Relaxed structures: P-3m1 SrZn2P2(10-11) on I-42d AgAlS2(110)

4 cells of SrZn2P2(10-11) on 3 of AgAlS2(110), with [2-1-1-3] along [1-10]; the film is strained by −1.1% and −2.2% in the plane and +0.9% along its normal. The learned potential PET-MAD placed the film on the substrate, for up to three pairs of terminations. DFT then relaxed up to 6 Å on each side of the interface, with the rest of the substrate held and the rest of the film rigid, and the same atoms of each slab alone.

The interface (27 Ag, 27 Al, 56 P, 54 S, 28 Sr and 56 Zn atoms), relaxed in r2SCAN+rVV10:
248
Lattice="4.9854 6.348 0 -14.6172 6.348 0 0 0 53.76" pbc="T T F"
S -8.43 3.828 7.405
S -1.895 3.828 7.405
S -9.979 10.176 7.405
S -12.161 7.224 8.069
S -5.627 7.224 8.069
S 0.907 7.224 8.069
Al -3.567 2.999 8.448
Ag -7.832 5.989 8.386
Ag -1.298 5.989 8.386
Al -11.649 9.347 8.448
Al -5.115 9.347 8.448
Ag -9.381 12.337 8.386
Ag -1.02 3.275 9.705
Ag -9.103 9.623 9.705
Ag -2.569 9.623 9.705
S -5.014 4.042 9.787
S 1.521 4.042 9.787
S -6.562 10.39 9.787
Al -11.34 6.293 9.927
Al -4.806 6.293 9.927
Al 1.729 6.293 9.927
S -1.146 0.724 10.177
S -9.229 7.072 10.177
S -2.695 7.072 10.177
S -12.458 6.973 11.784
S -5.924 6.973 11.784
S 0.61 6.973 11.784
Ag -4.029 3.14 11.98
Al -14.612 6.349 11.97
Al -8.078 6.349 11.97
Al -1.544 6.349 11.97
Ag -12.112 9.488 11.98
Ag -5.578 9.488 11.98
S -8.195 4.096 12.103
S -1.661 4.096 12.103
S -9.743 10.443 12.103
S -0.9 0.933 13.801
S -8.983 7.281 13.801
S -2.449 7.281 13.801
Al -7.309 3.174 13.979
Al -0.774 3.174 13.979
Ag -11.35 6.348 13.979
Ag -4.816 6.348 13.979
Ag 1.718 6.348 13.979
Al -8.857 9.522 13.979
S -5.162 3.828 14.156
S 1.372 3.828 14.156
S -6.71 10.176 14.156
S -8.429 3.828 15.819
S -1.895 3.828 15.819
S -9.978 10.176 15.819
Ag 0 0 15.996
Al -4.042 3.174 15.996
Al 2.493 3.174 15.996
Ag -8.083 6.348 15.996
Ag -1.549 6.348 15.996
Al -5.59 9.522 15.996
S -12.251 7.281 16.174
S -5.716 7.281 16.174
S 0.818 7.281 16.174
S -4.942 4.107 17.836
S 1.592 4.107 17.836
S -6.491 10.455 17.836
Ag -7.309 3.174 18.014
Ag -0.774 3.174 18.014
Al -11.35 6.348 18.014
Al -4.816 6.348 18.014
Al 1.718 6.348 18.014
Ag -8.857 9.522 18.014
S -1.12 0.654 18.192
S -9.203 7.002 18.192
S -2.669 7.002 18.192
S -6.045 7.141 19.707
S -12.484 7.085 19.84
S 0.635 6.963 19.88
Al 0 0.015 20.042
Ag -3.897 3.105 19.954
Al -8.107 6.316 20.028
Al -1.541 6.358 20.036
S -8.36 4.08 20.129
Ag 2.438 3.298 20.222
S -1.572 4.107 20.223
Ag -5.808 9.685 20.252
S -9.717 10.457 20.256
Ag -11.245 5.999 21.725
Ag -4.714 6.712 21.72
S -5.349 4.138 21.799
S -0.921 1.005 21.876
S -8.956 7.225 21.901
S -2.315 7.254 21.936
Al -2.382 9.495 21.93
Al -0.697 3.266 22.142
Al -8.796 9.47 22.087
Ag 1.673 6.512 22.265
S 1.419 3.955 22.55
S -6.689 10.023 22.617
Al -3.964 2.9 22.938
Ag -14.06 6.256 23.572
S -8.478 3.716 23.803
S -2.146 3.871 23.755
S -11.871 7.197 23.943
S -9.834 10.253 23.931
S -5.672 6.845 24.035
S 0.376 7.582 24.096
Ag -8.276 6.406 24.247
Al -11.897 9.364 24.234
Al -5.427 9.017 24.331
Ag -3.093 6.248 24.541
Zn -11.283 7.079 26.191
Zn -8.541 4.154 26.297
Zn -1.204 7.315 26.284
Sr -3.559 2.932 26.453
Zn 0.919 4.116 26.498
Sr -8.573 9.363 26.604
Sr 3.707 6.114 26.747
P -9.049 6.42 26.679
P -11.593 9.48 26.681
P -6.509 3.221 26.841
Sr -6.021 6.158 26.826
P -5.517 9.192 26.806
P -3.041 5.954 27.046
P 0.788 6.346 26.966
P -0.731 2.682 27.155
P -13.001 5.846 27.219
Zn -10.889 5 27.877
Zn -3.343 8.198 27.875
Zn 1.319 1.74 27.969
Zn -1.059 4.969 28.02
Zn -8.676 6.651 29.1
Zn -6.239 3.478 29.179
Zn -11.131 9.825 29.244
Zn 1.095 6.636 29.272
P -9.018 8.909 29.81
P -4.184 2.563 29.911
P 3.206 5.732 29.888
P -6.597 5.755 29.877
Sr -6.054 8.686 30.039
Sr -1.243 2.32 30.099
Sr -3.639 5.494 30.069
Sr -8.451 11.84 30.117
P -10.417 5.278 30.246
P -12.841 8.463 30.314
P -3.094 8.461 30.274
P -0.693 5.262 30.371
Zn -8.336 4.38 31.043
Zn -10.733 7.544 31.042
Zn -0.962 7.569 31.04
Zn 1.437 4.387 31.067
Zn -3.868 2.818 32.292
Zn -6.276 5.992 32.292
Zn 3.525 5.992 32.292
Zn -8.684 9.166 32.292
P -1.768 1.91 33.061
P -4.176 5.084 33.061
P -6.584 8.258 33.061
P -8.992 11.432 33.061
Sr 1.215 1.686 33.26
Sr -10.994 4.859 33.26
Sr -1.192 4.86 33.26
Sr -3.6 8.034 33.26
P -8.009 4.633 33.46
P 1.792 4.633 33.46
P -10.417 7.807 33.46
P -0.616 7.807 33.46
Zn -5.909 3.724 34.228
Zn -8.317 6.898 34.228
Zn 1.484 6.898 34.228
Zn -10.725 10.072 34.228
Zn -1.436 2.176 35.473
Zn -3.844 5.35 35.473
Zn -6.252 8.524 35.473
Zn -8.66 11.698 35.473
P 0.664 1.269 36.242
P -1.744 4.442 36.242
P -4.152 7.616 36.242
P -6.56 10.79 36.242
Sr -8.561 4.218 36.441
Sr 1.24 4.218 36.441
Sr -10.969 7.392 36.441
Sr -1.168 7.392 36.441
P -5.576 3.991 36.641
P -7.984 7.166 36.641
P 1.817 7.166 36.641
P -10.392 10.34 36.641
Zn -3.477 3.083 37.409
Zn -5.885 6.257 37.409
Zn 3.917 6.257 37.409
Zn -8.293 9.431 37.409
Zn 0.997 1.534 38.654
Zn -1.411 4.708 38.654
Zn -3.819 7.882 38.654
Zn -6.227 11.056 38.654
P 0.689 3.801 39.422
P -11.52 6.974 39.422
P -1.719 6.975 39.422
P -4.127 10.149 39.422
Sr -6.129 3.576 39.622
Sr -8.537 6.75 39.622
Sr 1.265 6.75 39.622
Sr -10.944 9.924 39.622
P -3.144 3.35 39.822
P -5.552 6.524 39.822
P 4.25 6.524 39.822
P -7.96 9.698 39.822
Zn -1.044 2.441 40.59
Zn -3.452 5.615 40.59
Zn -5.86 8.789 40.59
Zn -8.268 11.963 40.59
Zn -8.78 4.066 41.835
Zn 1.021 4.067 41.835
Zn -11.188 7.24 41.835
Zn -1.387 7.241 41.835
P -6.667 3.169 42.555
P -9.075 6.343 42.555
P 0.727 6.343 42.555
P -11.483 9.517 42.555
Sr -3.677 2.943 42.775
Sr -6.085 6.117 42.775
Sr 3.716 6.117 42.775
Sr -8.493 9.291 42.775
P -0.703 2.712 43.021
P -12.912 5.886 43.021
P -3.111 5.886 43.021
P -5.519 9.06 43.021
Zn 1.413 1.824 43.761
Zn -10.796 4.998 43.761
Zn -0.994 4.998 43.761
Zn -3.402 8.172 43.761
Zn -6.223 3.496 44.894
Zn -8.631 6.67 44.894
Zn 1.17 6.67 44.894
Zn -11.039 9.844 44.894
P -4.181 2.553 45.781
P -6.589 5.726 45.781
P 3.213 5.727 45.781
P -8.996 8.9 45.781
Sr -1.232 2.307 46.031
Sr -3.639 5.481 46.031
Sr -6.048 8.655 46.031
Sr -8.455 11.829 46.031
P -10.48 5.24 46.2
P -0.678 5.24 46.2
P -12.888 8.414 46.2
P -3.086 8.414 46.2
Zn -8.35 4.361 46.394
Zn 1.451 4.361 46.394
Zn -10.758 7.535 46.394
Zn -0.957 7.535 46.394

The strained slab of P-3m1 SrZn2P2(10-11) alone (56 P, 28 Sr and 56 Zn atoms), relaxed in r2SCAN+rVV10:
140
Lattice="4.9854 6.348 0 -14.6172 6.348 0 0 0 33.6" pbc="T T F"
Zn -8.749 4.098 6.864
Zn 1.052 4.098 6.864
Zn -11.157 7.272 6.864
Zn -1.356 7.272 6.864
P -6.616 3.22 7.032
P -9.024 6.395 7.032
P 0.777 6.395 7.032
P -11.432 9.569 7.032
Sr -3.67 2.968 7.194
Sr -6.078 6.142 7.194
Sr 3.723 6.142 7.194
Sr -8.486 9.316 7.194
P -0.711 2.729 7.45
P -12.92 5.903 7.45
P -3.119 5.903 7.45
P -5.527 9.077 7.45
Zn 1.312 1.77 8.34
Zn -10.897 4.944 8.34
Zn -1.096 4.943 8.34
Zn -3.504 8.118 8.34
Zn -6.301 3.466 9.461
Zn -8.709 6.64 9.461
Zn 1.092 6.64 9.461
Zn -11.117 9.814 9.461
P -4.2 2.564 10.219
P -6.608 5.738 10.219
P 3.193 5.738 10.219
P -9.016 8.912 10.219
Sr -1.228 2.33 10.46
Sr -3.636 5.504 10.46
Sr -6.044 8.678 10.46
Sr -8.452 11.852 10.46
P -10.437 5.292 10.674
P -0.636 5.291 10.674
P -12.845 8.465 10.674
P -3.044 8.465 10.674
Zn -8.335 4.388 11.41
Zn 1.466 4.389 11.41
Zn -10.743 7.563 11.41
Zn -0.942 7.563 11.41
Zn -3.863 2.822 12.651
Zn -6.271 5.996 12.651
Zn 3.53 5.996 12.651
Zn -8.679 9.17 12.651
P -1.763 1.914 13.419
P -4.171 5.088 13.419
P -6.579 8.262 13.419
P -8.987 11.436 13.419
Sr 1.221 1.689 13.619
Sr -10.989 4.863 13.619
Sr -1.187 4.863 13.619
Sr -3.595 8.037 13.619
P -8.004 4.637 13.819
P 1.798 4.637 13.819
P -10.412 7.811 13.819
P -0.61 7.811 13.819
Zn -5.904 3.728 14.587
Zn -8.312 6.902 14.587
Zn 1.489 6.902 14.587
Zn -10.72 10.076 14.587
Zn -1.431 2.18 15.832
Zn -3.839 5.354 15.832
Zn -6.247 8.528 15.832
Zn -8.654 11.702 15.832
P 0.67 1.272 16.6
P -1.738 4.446 16.6
P -4.146 7.62 16.6
P -6.554 10.794 16.6
Sr -8.556 4.221 16.8
Sr 1.245 4.221 16.8
Sr -10.964 7.395 16.8
Sr -1.163 7.395 16.8
P -5.571 3.995 17
P -7.979 7.169 17
P 1.822 7.169 17
P -10.387 10.343 17
Zn -3.471 3.086 17.768
Zn -5.879 6.26 17.768
Zn 3.922 6.26 17.768
Zn -8.287 9.434 17.768
Zn 1.002 1.538 19.013
Zn -1.406 4.712 19.013
Zn -3.814 7.886 19.013
Zn -6.222 11.06 19.013
P 0.694 3.804 19.781
P -11.515 6.978 19.781
P -1.714 6.978 19.781
P -4.122 10.152 19.781
Sr -6.123 3.579 19.98
Sr -8.531 6.754 19.98
Sr 1.27 6.754 19.98
Sr -10.939 9.928 19.98
P -3.138 3.353 20.18
P -5.546 6.527 20.18
P 4.255 6.527 20.18
P -7.954 9.701 20.18
Zn -1.039 2.444 20.949
Zn -3.447 5.618 20.949
Zn -5.855 8.792 20.949
Zn -8.263 11.966 20.949
Zn -8.775 4.07 22.194
Zn 1.027 4.07 22.194
Zn -11.183 7.244 22.194
Zn -1.381 7.244 22.194
P -6.661 3.172 22.913
P -9.069 6.347 22.913
P 0.732 6.347 22.913
P -11.477 9.521 22.913
Sr -3.672 2.947 23.133
Sr -6.08 6.121 23.133
Sr 3.722 6.121 23.133
Sr -8.488 9.295 23.133
P -0.697 2.716 23.379
P -12.907 5.89 23.379
P -3.105 5.89 23.379
P -5.513 9.064 23.379
Zn 1.419 1.828 24.12
Zn -10.79 5.002 24.12
Zn -0.989 5.002 24.12
Zn -3.397 8.176 24.12
Zn -6.218 3.5 25.253
Zn -8.626 6.674 25.253
Zn 1.176 6.674 25.253
Zn -11.034 9.848 25.253
P -4.175 2.556 26.14
P -6.583 5.73 26.14
P 3.218 5.73 26.14
P -8.991 8.904 26.14
Sr -1.226 2.31 26.39
Sr -3.634 5.484 26.39
Sr -6.042 8.658 26.39
Sr -8.45 11.832 26.39
P -10.474 5.244 26.559
P -0.673 5.244 26.559
P -12.882 8.418 26.559
P -3.081 8.418 26.559
Zn -8.345 4.364 26.752
Zn 1.457 4.364 26.752
Zn -10.753 7.538 26.752
Zn -0.951 7.538 26.752
